Relaxed point defects in Pd2ZrIn (Fm-3m)

Each is one defect in a periodic cell, named by the atoms that it adds and removes. Nearby atoms may have rearranged, and its site needn't be the most stable one. Unless it was free, the lattice is the bulk crystal's, which may come from another functional.

One Pd vacancy (In12Pd23Zr12), relaxed in r2SCAN:
47
Lattice="0 6.5805 -6.5805 0 -6.5805 -6.5805 -9.8708 0 9.8708" pbc="T T T"
Zr 0 -3.289 -9.856
Pd -1.616 -1.651 -8.23
Pd -1.665 1.654 -8.215
Zr -6.575 -0.009 -6.569
In -3.29 -0.007 -6.581
Zr -0.005 -0.009 -6.592
Pd -1.632 -4.944 -4.942
Pd -4.964 -1.651 -4.931
Pd -1.66 -1.626 -4.926
Pd -1.656 1.647 -4.931
Pd -4.916 1.654 -4.946
Pd -1.63 4.917 -4.946
In -3.272 -3.274 -3.281
Zr -9.825 0.044 -3.252
In -6.596 0.016 -3.274
Zr -3.286 -0.012 -3.278
In -3.309 3.306 -3.299
Zr -6.62 3.246 -3.243
Pd -1.698 1.635 -1.658
Pd -4.921 4.954 -1.655
Pd -4.925 -4.934 -1.65
Pd -4.95 -1.663 -1.635
Pd -8.226 -1.628 -1.645
Pd -1.542 -1.646 -1.641
Pd -4.948 1.636 -1.638
In -6.591 -3.309 -0.007
Zr -3.29 -3.273 0
In -9.855 0.016 -0.016
Zr -6.626 0.044 -0.039
In -3.29 -0.032 0
Zr -9.831 3.246 -0.047
In -6.592 3.27 -0.015
Zr -3.29 3.288 0
Pd -5.038 -1.646 1.641
Pd -8.232 1.645 1.615
Pd -8.266 4.932 1.64
Pd -8.22 -4.935 1.675
Pd -8.185 -1.649 1.651
Pd -4.883 1.635 1.658
In -9.86 -3.311 3.305
In -6.585 0.015 3.294
Zr -3.295 -0.012 3.278
In -9.86 3.272 3.297
Zr -6.581 3.292 3.276
Pd -8.226 -1.663 4.935
Pd -8.226 1.636 4.935
In -9.866 0.015 6.577
